Relaxed point defects in LiSc5Hf2As8O32 (I-42m)

Each is one defect in a periodic cell, named by the atoms that it adds and removes. Nearby atoms may have rearranged, and its site needn't be the most stable one. Unless it was free, the lattice is the bulk crystal's, which may come from another functional.

One O vacancy (As16Hf4Li2O63Sc10), relaxed in r2SCAN:
95
Lattice="9.4778 0 0 0 -9.4778 0 9.4778 -9.4778 -12.2892" pbc="T T T"
Li 9.513 -9.442 -12.203
O 17.462 -17.473 -11.919
O 15.694 -15.695 -11.858
O 12.738 -12.739 -11.858
O 10.96 -10.971 -11.919
O 13.367 -18.07 -11.159
O 10.363 -15.066 -11.159
O 8.603 -13.354 -11.141
O 15.079 -10.352 -11.141
As 16.612 -16.61 -10.783
As 11.824 -11.821 -10.783
Sc 16.631 -11.803 -10.771
Sc 11.804 -16.629 -10.712
O 13.329 -15.104 -10.367
O 15.13 -13.304 -10.385
O 10.391 -8.565 -10.261
O 8.53 -10.425 -10.113
O 8.041 -15.712 -9.655
O 12.722 -10.914 -9.655
O 10.917 -12.702 -9.641
O 15.731 -8.039 -9.641
Hf 9.518 -14.251 -9.223
As 14.236 -14.198 -9.249
As 9.504 -9.451 -9.175
Hf 14.183 -9.437 -9.223
O 10.945 -15.689 -8.825
O 7.991 -12.784 -8.785
O 15.649 -10.964 -8.785
O 12.744 -8.011 -8.825
O 15.169 -15.147 -8.246
O 13.286 -13.265 -8.246
O 10.439 -10.31 -8.039
O 8.646 -8.517 -8.039
Sc 11.898 -11.87 -7.656
As 7.136 -11.819 -7.675
Sc 7.085 -7.058 -7.656
As 12.122 -6.834 -7.622
O 8.624 -15.087 -7.29
O 10.371 -13.356 -7.298
O 13.347 -10.331 -7.29
O 15.078 -8.585 -7.298
O 8.058 -10.897 -6.616
O 6.289 -12.667 -6.518
O 11.151 -7.804 -6.521
Sc 9.566 -9.389 -6.173
As 14.213 -9.457 -6.146
As 9.498 -4.742 -6.146
Li 4.978 -13.977 -5.98
O 12.742 -12.745 -5.763
O 6.211 -6.214 -5.763
O 10.983 -10.938 -5.701
O 8.018 -7.972 -5.701
O 5.623 -10.312 -4.995
O 3.887 -8.574 -4.984
O 10.382 -5.59 -4.984
O 8.644 -3.855 -4.995
Sc 7.094 -11.862 -4.654
As 11.889 -11.869 -4.636
As 7.086 -7.067 -4.636
Sc 11.796 -7.16 -4.521
O 8.572 -10.384 -4.245
O 10.358 -8.598 -4.22
O 3.768 -5.709 -4.128
O 5.657 -3.82 -4.079
O 3.322 -10.97 -3.511
O 6.184 -7.967 -3.504
O 7.985 -6.156 -3.511
O 10.988 -3.293 -3.504
Hf 4.755 -9.472 -3.075
As 9.448 -9.508 -3.092
As 4.704 -4.774 -3.088
Hf 9.483 -4.723 -3.075
O 6.248 -10.913 -2.661
O 8.042 -3.23 -2.661
O 3.215 -8.056 -2.632
O 10.9 -6.262 -2.632
O 10.425 -10.433 -2.121
O 8.523 -8.531 -2.121
O 5.607 -5.668 -1.955
O 3.81 -3.871 -1.955
As 2.332 -7.146 -1.478
Sc 7.139 -7.139 -1.506
Sc 2.339 -2.339 -1.506
As 7.133 -2.345 -1.517
O 3.898 -10.368 -1.166
O 5.594 -8.602 -1.171
O 8.587 -5.58 -1.166
O 10.353 -3.883 -1.171
O 6.205 -3.273 -0.474
O 1.47 -8.007 -0.367
O 3.259 -6.218 -0.441
O 7.99 -1.488 -0.382
Sc 4.732 -4.745 -0.013
As 9.472 -4.731 -0.008
As 4.747 -0.006 -0.008
